Relaxed structures from a DFT study of Lu on Al's site paired with one Al vacancy in Al3Lu (Pm-3m)

They can include metastable forms and reference structures, such as a clean host or a free molecule. Learned potentials proposed many of the starting structures, and made any amorphous part.

A periodic cell (Al79Lu28), relaxed in r2SCAN:
107
Lattice="12.4798 0 0 0 12.4798 0 0 0 12.4798" pbc="T T T"
Lu 4.126 0.009 0.006
Al 6.201 2.081 0.002
Al 10.496 2.081 0.006
Lu 4.126 4.153 0.006
Lu 0.692 2.081 1.747
Al 6.229 0.013 2.07
Al 10.461 0.046 2.055
Al 4.055 2.081 2.081
Al 8.332 2.081 2.07
Al 6.229 4.148 2.07
Al 10.461 4.116 2.055
Al 2.12 4.481 2.076
Al 8.328 6.233 2.074
Al 4.201 6.265 2.074
Al 12.451 6.282 2.087
Al 2.101 8.321 2.082
Al 6.259 8.321 2.079
Al 10.389 8.321 2.079
Al 4.201 10.376 2.074
Al 8.328 10.408 2.074
Al 12.451 10.359 2.087
Al 2.12 12.16 2.076
Lu 8.336 0.01 4.142
Al 6.239 2.081 4.141
Al 10.466 2.081 4.086
Lu 8.336 4.151 4.142
Lu 0.038 4.186 4.171
Lu 4.158 4.165 4.167
Al 6.251 6.23 4.153
Al 10.408 6.234 4.15
Al 2.098 6.277 4.188
Lu 4.186 8.321 4.172
Lu 8.324 8.321 4.155
Lu 12.478 8.321 4.173
Al 2.098 10.364 4.188
Al 6.251 10.411 4.153
Al 10.408 10.408 4.15
Lu 0.038 12.455 4.171
Lu 4.158 12.476 4.167
Al 2.096 2.081 4.347
Al 6.246 0.008 6.233
Al 10.418 0.011 6.228
Al 8.344 2.081 6.224
Al 6.246 4.153 6.233
Al 10.418 4.15 6.228
Al 0.005 6.234 6.245
Al 4.173 6.234 6.242
Al 8.331 6.234 6.229
Al 2.095 8.321 6.246
Al 6.253 8.321 6.237
Al 10.398 8.321 6.233
Al 0.005 10.407 6.245
Al 4.173 10.407 6.242
Al 8.331 10.408 6.229
Al 4.179 2.081 6.257
Al 12.476 2.081 6.254
Al 2.09 4.165 6.265
Al 2.09 12.476 6.265
Lu 0.003 0.01 8.338
Lu 8.323 0.007 8.309
Al 2.094 2.081 8.306
Al 6.241 2.081 8.337
Al 10.405 2.081 8.34
Lu 0.003 4.152 8.338
Lu 4.172 4.164 8.324
Lu 8.323 4.155 8.309
Al 2.088 6.237 8.331
Al 6.248 6.236 8.32
Al 10.399 6.238 8.309
Lu 0.001 8.321 8.297
Lu 4.174 8.321 8.311
Lu 8.319 8.321 8.308
Al 2.088 10.405 8.33
Al 6.248 10.405 8.32
Al 10.399 10.403 8.309
Lu 4.172 12.477 8.324
Al 2.085 0.002 10.397
Al 6.238 0.006 10.407
Al 10.393 0.006 10.387
Al 4.137 2.081 10.402
Al 8.328 2.081 10.395
Al 2.084 4.16 10.397
Al 6.238 4.156 10.407
Al 10.393 4.156 10.387
Al 4.173 6.239 10.398
Al 8.317 6.234 10.391
Al 12.462 6.278 10.362
Al 2.092 8.321 10.38
Al 6.246 8.321 10.387
Al 10.389 8.321 10.38
Al 4.173 10.402 10.398
Al 8.317 10.408 10.391
Al 12.462 10.363 10.362
Al 0.076 2.081 10.506
Lu 12.46 4.329 12.411
Al 2.103 6.288 12.43
Al 2.103 10.353 12.43
Lu 12.46 12.313 12.411
Lu 8.324 0.015 12.477
Lu 8.324 4.147 12.477
Al 6.24 6.228 12.477
Al 10.372 6.264 12.471
Lu 4.187 8.321 12.464
Lu 8.307 8.321 12.474
Lu 12.475 8.321 12.466
Al 6.24 10.414 12.477
Al 10.372 10.377 12.471

A periodic cell (Al79Lu28), relaxed in r2SCAN:
107
Lattice="12.4798 0 0 0 12.4798 0 0 0 12.4798" pbc="T T T"
Al 6.239 2.081 0.002
Al 6.239 6.241 0.002
Lu -0.001 8.321 0.002
Lu 4.164 8.32 0.001
Lu 8.313 8.321 0.001
Al 6.239 10.4 0.003
Al 6.239 0.003 2.083
Al 4.098 2.081 2.085
Al 8.383 2.081 2.085
Lu 12.469 2.08 2.101
Al 2.08 4.215 2.083
Al 6.239 4.158 2.083
Al 10.397 4.223 2.083
Al 0 6.239 2.078
Al 4.159 6.242 2.083
Al 8.318 6.243 2.083
Al 2.089 8.321 2.082
Al 6.239 8.32 2.083
Al 10.389 8.321 2.082
Al -0.001 10.403 2.078
Al 4.159 10.399 2.083
Al 8.318 10.399 2.083
Al 2.08 12.426 2.083
Al 10.397 12.418 2.083
Lu 4.166 0 4.165
Lu 8.312 0 4.165
Al 6.239 2.081 4.162
Lu -0.001 4.21 4.242
Lu 4.167 4.162 4.165
Lu 8.312 4.162 4.165
Al 6.239 6.236 4.167
Al 2.09 6.25 4.164
Al 10.387 6.251 4.165
Lu -0.001 8.32 4.165
Lu 4.167 8.321 4.164
Lu 8.31 8.321 4.164
Al 2.09 10.391 4.164
Al 6.239 10.405 4.166
Al 10.387 10.39 4.165
Lu 12.478 12.432 4.242
Al 2.059 2.081 4.255
Al 10.419 2.081 4.266
Al 6.239 0.002 6.242
Al 4.19 2.081 6.246
Al 8.287 2.081 6.247
Al 6.239 4.16 6.242
Al 4.152 6.237 6.244
Al 8.325 6.238 6.244
Al 2.085 8.32 6.244
Al 6.239 8.321 6.243
Al 10.392 8.32 6.244
Al 4.152 10.404 6.244
Al 8.325 10.403 6.244
Al 2.103 4.166 6.262
Al 10.375 4.168 6.264
Al -0.001 6.239 6.263
Al -0.001 10.402 6.262
Al 2.103 12.475 6.263
Al 10.375 12.473 6.263
Lu -0.001 0.011 8.309
Al 2.088 2.08 8.28
Al 6.239 2.081 8.324
Al 10.389 2.081 8.28
Lu -0.001 4.151 8.309
Lu 4.174 4.164 8.324
Lu 8.303 4.164 8.325
Al 2.083 6.238 8.32
Al 6.239 6.241 8.316
Al 10.395 6.238 8.32
Lu -0.001 8.321 8.316
Lu 4.162 8.321 8.32
Lu 8.315 8.32 8.32
Al 2.083 10.403 8.32
Al 6.239 10.401 8.315
Al 10.395 10.403 8.32
Lu 4.174 12.477 8.324
Lu 8.303 12.477 8.325
Al 2.092 0.001 10.377
Al 10.386 0 10.376
Al 0 2.081 10.363
Al 4.149 2.081 10.392
Al 8.328 2.081 10.391
Al 2.092 4.16 10.377
Al 6.239 4.165 10.398
Al 10.386 4.161 10.376
Al 4.163 6.242 10.398
Al 8.315 6.242 10.398
Al -0.001 6.258 10.376
Al 2.08 8.32 10.397
Al 6.239 8.321 10.399
Al 10.397 8.321 10.397
Al -0.001 10.383 10.376
Al 4.163 10.399 10.398
Al 8.315 10.399 10.398
Al 6.239 12.476 10.398
Al 2.078 2.081 12.426
Al 10.398 2.081 12.418
Lu 12.478 4.224 12.4
Lu 12.478 12.418 12.4
Lu 4.167 4.165 12.475
Lu 8.312 4.165 12.474
Al 2.092 6.253 12.476
Al 10.386 6.255 12.476
Al 2.092 10.388 12.476
Al 10.386 10.387 12.476
Lu 4.166 12.476 12.475
Lu 8.311 12.476 12.474

A periodic cell (Al79Lu28), relaxed in r2SCAN:
107
Lattice="12.4798 0 0 0 12.4798 0 0 0 12.4798" pbc="T T T"
Lu 4.152 0.001 0.001
Lu 8.318 0.002 0.001
Al 6.23 2.08 0.02
Lu 4.152 4.159 0.001
Lu 8.318 4.158 0.001
Al 6.235 6.232 0
Al 10.383 6.247 0.002
Lu 4.171 8.32 0.002
Lu 8.309 8.32 0
Al 6.235 10.408 0
Al 10.383 10.393 0.002
Al 6.23 0.02 2.079
Lu 0.221 2.08 2.079
Al 8.363 2.08 2.079
Al 6.23 4.14 2.079
Al 10.42 4.163 2.079
Al 2.082 4.317 2.079
Al 4.167 6.223 2.079
Al 8.308 6.232 2.079
Al 12.473 6.246 2.079
Al 2.087 8.32 2.079
Al 6.242 8.32 2.079
Al 10.386 8.32 2.079
Al 4.167 10.416 2.079
Al 8.308 10.408 2.079
Al 12.473 10.394 2.079
Al 2.082 12.323 2.079
Al 10.42 12.477 2.079
Al 6.23 2.08 4.139
Lu 4.152 0.001 4.158
Lu 8.318 0.002 4.157
Al 10.42 2.08 4.162
Lu -0.001 4.235 4.234
Lu 4.152 4.159 4.158
Lu 8.318 4.158 4.157
Al 6.235 6.232 4.158
Al 10.383 6.247 4.156
Al 2.095 6.265 4.171
Lu 4.171 8.32 4.157
Lu 8.309 8.32 4.159
Lu 12.471 8.32 4.16
Al 2.095 10.375 4.171
Al 6.235 10.408 4.158
Al 10.383 10.393 4.156
Lu -0.001 12.405 4.234
Al 2.082 2.08 4.316
Al 6.235 0.001 6.231
Al 10.383 0.003 6.247
Al 4.167 2.08 6.223
Al 8.308 2.08 6.231
Al 12.473 2.08 6.245
Al 6.235 4.159 6.231
Al 10.383 4.157 6.247
Al 4.165 6.241 6.24
Al 8.309 6.237 6.237
Al 2.084 8.32 6.243
Al 6.237 8.32 6.241
Al 10.389 8.32 6.242
Al 4.165 10.399 6.24
Al 8.309 10.402 6.237
Al 2.095 4.171 6.264
Al 12.473 6.259 6.259
Al 12.473 10.38 6.259
Al 2.095 12.468 6.264
Lu 4.171 0.003 8.319
Lu 8.309 0 8.319
Lu 12.471 -0.001 8.319
Al 2.087 2.08 8.319
Al 6.242 2.08 8.319
Al 10.386 2.08 8.319
Lu 4.171 4.157 8.319
Lu 8.309 4.16 8.319
Lu 12.471 4.161 8.319
Al 2.083 6.244 8.319
Al 6.237 6.242 8.319
Al 10.389 6.243 8.319
Lu 4.162 8.32 8.319
Lu 8.311 8.32 8.319
Lu 12.477 8.32 8.319
Al 2.084 10.396 8.319
Al 6.237 10.398 8.319
Al 10.389 10.397 8.319
Al 6.235 0.001 10.408
Al 10.383 0.003 10.392
Al 4.167 2.08 10.416
Al 8.308 2.08 10.407
Al 12.473 2.08 10.394
Al 2.095 4.171 10.375
Al 6.235 4.159 10.408
Al 10.383 4.157 10.392
Al 4.165 6.241 10.398
Al 8.309 6.237 10.402
Al 12.473 6.259 10.38
Al 2.084 8.32 10.395
Al 6.237 8.32 10.397
Al 10.389 8.32 10.396
Al 4.165 10.399 10.398
Al 8.309 10.402 10.402
Al 12.473 10.38 10.38
Al 2.095 12.468 10.375
Al 2.082 2.08 12.322
Lu -0.001 4.235 12.405
Lu -0.001 12.405 12.405
Al 10.42 2.08 12.476
Al 2.095 6.265 12.468
Lu 12.471 8.32 12.478
Al 2.095 10.375 12.468

A periodic cell (Al79Lu28), relaxed in r2SCAN:
107
Lattice="12.4798 0 0 0 12.4798 0 0 0 12.4798" pbc="T T T"
Al 6.239 2.079 0.003
Lu -0.001 8.308 0.002
Al 6.239 0.003 2.079
Al 4.118 2.083 2.083
Al 8.362 2.083 2.083
Lu 12.474 2.105 2.107
Al 2.085 4.222 2.092
Al 6.239 4.163 2.082
Al 10.392 4.227 2.092
Al 0 6.242 2.098
Al 4.153 6.246 2.084
Al 8.325 6.246 2.084
Al 2.091 8.321 2.082
Al 6.239 8.321 2.08
Al 10.387 8.321 2.082
Al 0 10.402 2.079
Al 4.158 10.396 2.079
Al 8.319 10.396 2.079
Al 2.077 12.433 2.082
Al 10.4 12.428 2.082
Al 2.086 2.091 4.222
Al 6.239 2.082 4.164
Al 10.392 2.091 4.227
Lu 4.181 4.165 4.165
Lu 8.298 4.165 4.165
Al 6.239 6.244 4.161
Al 2.117 6.262 4.176
Al 10.361 6.262 4.176
Lu -0.001 8.302 4.156
Lu 4.175 8.326 4.163
Lu 8.303 8.326 4.163
Al 2.09 10.378 4.165
Al 6.239 10.398 4.163
Al 10.388 10.378 4.166
Lu 12.478 12.406 4.244
Lu 4.167 12.475 4.163
Lu 8.312 12.475 4.163
Lu -0.001 4.275 4.276
Al 0 2.097 6.242
Al 4.153 2.083 6.246
Al 8.325 2.083 6.247
Al 6.239 4.16 6.244
Al 4.197 6.242 6.243
Al 8.28 6.242 6.243
Al 2.079 8.288 6.238
Al 6.239 8.321 6.245
Al 10.399 8.288 6.238
Al 4.149 10.393 6.245
Al 8.329 10.393 6.245
Al 6.239 12.475 6.243
Al 2.117 4.175 6.262
Al 10.361 4.176 6.263
Al -0.001 10.34 6.256
Al 2.099 12.474 6.256
Al 10.379 12.473 6.257
Lu -0.001 0.002 8.308
Al 2.091 2.081 8.321
Al 6.239 2.08 8.322
Al 10.387 2.081 8.321
Lu -0.001 4.155 8.303
Lu 4.175 4.162 8.326
Lu 8.303 4.162 8.326
Al 2.079 6.238 8.288
Al 6.239 6.245 8.322
Al 10.399 6.238 8.288
Lu -0.001 8.312 8.313
Lu 4.158 8.318 8.318
Lu 8.32 8.318 8.318
Al 2.078 10.39 8.319
Al 6.239 10.394 8.316
Al 10.4 10.39 8.319
Lu 4.168 12.475 8.322
Lu 8.31 12.475 8.322
Al -0.001 6.255 10.34
Al 0 2.079 10.403
Al 4.158 2.079 10.397
Al 8.319 2.079 10.396
Al 2.09 4.165 10.379
Al 6.239 4.162 10.399
Al 10.388 4.166 10.378
Al 4.149 6.244 10.393
Al 8.329 6.245 10.393
Al 2.078 8.318 10.391
Al 6.239 8.315 10.394
Al 10.4 8.318 10.391
Al -0.001 10.379 10.38
Al 4.161 10.396 10.396
Al 8.317 10.396 10.396
Al 2.09 12.475 10.386
Al 6.239 12.477 10.399
Al 10.389 12.474 10.385
Al 2.077 2.082 12.434
Al 10.4 2.082 12.429
Lu -0.001 4.244 12.406
Lu -0.001 12.412 12.412
Lu 4.167 4.163 12.476
Lu 8.312 4.163 12.476
Al 6.239 6.242 12.476
Al 2.099 6.256 12.474
Al 10.38 6.257 12.474
Lu 4.168 8.322 12.475
Lu 8.31 8.322 12.475
Al 2.089 10.385 12.475
Al 6.239 10.399 12.478
Al 10.389 10.385 12.474
Lu 4.162 12.477 12.477
Lu 8.317 12.477 12.477

A periodic cell (Al79Lu28), relaxed in r2SCAN:
107
Lattice="12.4798 0 0 0 12.4798 0 0 0 12.4798" pbc="T T T"
Al 6.24 2.081 0
Lu 0 8.32 0.003
Al 6.236 0.002 2.083
Lu 0.017 2.081 2.082
Al 4.12 2.081 2.108
Al 8.342 2.081 2.083
Al 2.087 4.222 2.083
Al 6.236 4.16 2.084
Al 10.395 4.211 2.082
Al 0.003 6.238 2.081
Al 4.163 6.245 2.079
Al 8.313 6.241 2.081
Al 2.095 8.32 2.08
Al 6.237 8.32 2.081
Al 10.387 8.32 2.08
Al 0.003 10.403 2.081
Al 4.163 10.396 2.079
Al 8.313 10.4 2.081
Al 2.087 12.419 2.083
Al 10.395 12.43 2.082
Lu 4.164 0.004 4.167
Al 2.094 2.081 4.25
Al 6.235 2.081 4.178
Al 10.398 2.081 4.212
Lu 0 4.229 4.231
Lu 4.164 4.158 4.167
Lu 8.313 4.164 4.164
Al 6.237 6.237 4.163
Al 2.099 6.253 4.165
Al 10.384 6.251 4.167
Lu 4.168 8.32 4.172
Lu 8.312 8.32 4.162
Lu 12.478 8.32 4.154
Al 2.099 10.388 4.165
Al 6.237 10.404 4.163
Al 10.384 10.39 4.167
Lu 0 12.412 4.231
Lu 8.313 12.477 4.164
Al 6.233 0.022 6.24
Al 8.347 2.081 6.241
Al 12.448 2.081 6.239
Al 6.233 4.14 6.24
Al 4.165 6.212 6.241
Al 8.299 6.236 6.24
Al 2.08 8.32 6.24
Al 6.241 8.32 6.242
Al 10.394 8.32 6.241
Al 4.165 10.429 6.241
Al 8.299 10.405 6.24
Al 2.103 0.024 6.256
Al 2.103 4.138 6.256
Al 10.384 4.162 6.253
Al 0.011 6.255 6.259
Al 0.011 10.386 6.259
Al 10.384 12.478 6.253
Lu 4.169 -0.001 8.318
Lu 8.313 -0.001 8.318
Lu 12.477 0.005 8.318
Al 2.1 2.081 8.294
Al 6.229 2.081 8.289
Al 10.388 2.081 8.316
Lu 4.169 4.162 8.318
Lu 8.313 4.162 8.318
Lu 12.477 4.156 8.318
Al 2.087 6.238 8.319
Al 6.236 6.239 8.317
Al 10.394 6.239 8.315
Lu 4.16 8.32 8.309
Lu 8.318 8.32 8.318
Lu 12.477 8.32 8.319
Al 2.087 10.403 8.319
Al 6.236 10.402 8.317
Al 10.394 10.402 8.315
Al 2.098 0 10.378
Al 6.237 -0.001 10.392
Al 10.384 -0.001 10.379
Al 0.016 2.081 10.394
Al 4.163 2.081 10.364
Al 8.301 2.081 10.389
Al 2.098 4.161 10.378
Al 6.237 4.162 10.392
Al 10.384 4.162 10.379
Al 4.165 6.242 10.395
Al 8.311 6.241 10.394
Al 0.001 6.259 10.377
Al 2.085 8.32 10.396
Al 6.237 8.32 10.394
Al 10.394 8.32 10.396
Al 0.001 10.382 10.377
Al 4.165 10.399 10.395
Al 8.311 10.4 10.394
Al 2.083 2.081 12.415
Al 10.399 2.081 12.426
Lu 12.478 4.233 12.407
Lu 12.478 12.408 12.407
Lu 4.167 0.004 12.473
Lu 4.167 4.157 12.473
Lu 8.313 4.165 12.474
Al 6.237 6.24 12.476
Al 2.096 6.257 12.474
Al 10.384 6.256 12.476
Lu 4.169 8.32 12.474
Lu 8.309 8.32 12.477
Al 2.096 10.384 12.474
Al 6.237 10.401 12.476
Al 10.384 10.385 12.476
Lu 8.313 12.476 12.474

A periodic cell (Al79Lu28), relaxed in r2SCAN:
107
Lattice="12.4798 0 0 0 12.4798 0 0 0 12.4798" pbc="T T T"
Lu 0 8.321 0.004
Al 6.239 0.001 2.08
Lu 0.007 2.061 2.095
Al 4.117 2.08 2.081
Al 8.361 2.08 2.083
Al 2.086 4.205 2.085
Al 6.238 4.159 2.079
Al 10.398 4.207 2.083
Al 0.004 6.242 2.081
Al 4.162 6.246 2.08
Al 8.317 6.245 2.08
Al 2.096 8.336 2.084
Al 6.239 8.323 2.079
Al 10.388 8.325 2.082
Al 0.003 10.41 2.086
Al 4.168 10.395 2.081
Al 8.318 10.399 2.082
Al 2.092 12.406 2.106
Al 10.404 12.423 2.093
Al 2.093 2.096 4.244
Al 6.236 2.078 4.16
Al 10.398 2.079 4.219
Lu 4.17 4.172 4.163
Lu 8.309 4.168 4.164
Lu 12.478 4.239 4.229
Al 6.238 6.242 4.163
Al 2.095 6.258 4.162
Al 10.385 6.257 4.167
Lu -0.001 8.318 4.154
Lu 4.171 8.313 4.162
Lu 8.311 8.32 4.163
Al 2.104 10.379 4.174
Al 6.234 10.402 4.162
Al 10.391 10.391 4.17
Lu 4.166 12.478 4.162
Lu 8.308 12.475 4.175
Lu 0.022 12.409 4.258
Al 6.206 0 6.238
Al 4.136 2.076 6.237
Al 8.315 2.085 6.242
Al 12.477 2.09 6.243
Al 6.233 4.151 6.24
Al 4.163 6.243 6.243
Al 8.312 6.244 6.242
Al 2.083 8.291 6.239
Al 6.234 8.335 6.243
Al 10.398 8.332 6.243
Al 4.133 10.405 6.236
Al 8.314 10.396 6.244
Al 2.092 4.199 6.255
Al 10.385 4.153 6.256
Al 12.477 6.261 6.259
Al 0.009 10.373 6.264
Al 10.408 12.477 6.256
Lu 8.307 -0.001 8.312
Lu 12.478 0.006 8.307
Al 2.089 2.079 8.289
Al 6.232 2.077 8.32
Al 10.387 2.082 8.32
Lu 4.165 4.165 8.317
Lu 8.307 4.166 8.321
Lu 12.477 4.163 8.321
Al 2.083 6.243 8.319
Al 6.234 6.244 8.316
Al 10.396 6.242 8.317
Lu 4.159 8.32 8.316
Lu 8.315 8.319 8.32
Lu 12.478 8.315 8.322
Al 2.08 10.407 8.284
Al 6.232 10.401 8.319
Al 10.397 10.401 8.32
Lu 4.162 12.478 8.309
Al 2.093 12.478 10.346
Al 0 2.079 10.394
Al 4.16 2.077 10.387
Al 8.315 2.08 10.396
Al 2.094 4.15 10.379
Al 6.237 4.16 10.396
Al 10.385 4.162 10.384
Al 4.162 6.243 10.392
Al 8.314 6.244 10.398
Al -0.001 6.259 10.379
Al 2.085 8.334 10.391
Al 6.237 8.326 10.394
Al 10.395 8.324 10.396
Al 0.001 10.386 10.372
Al 4.163 10.403 10.388
Al 8.313 10.401 10.396
Al 6.237 12.477 10.397
Al 10.385 12.477 10.383
Al 2.086 2.087 12.421
Al 10.402 2.079 12.429
Lu 0 4.232 12.413
Lu 0.013 12.408 12.404
Al 6.239 2.079 12.477
Lu 4.169 4.168 12.473
Lu 8.313 4.165 12.475
Al 6.241 6.243 12.476
Al 2.095 6.257 12.474
Al 10.386 6.256 12.477
Lu 4.17 8.318 12.473
Lu 8.312 8.322 12.477
Al 2.099 10.38 12.473
Al 6.239 10.402 12.475
Al 10.387 10.388 12.476
Lu 4.159 12.476 12.471
Lu 8.315 12.476 12.477
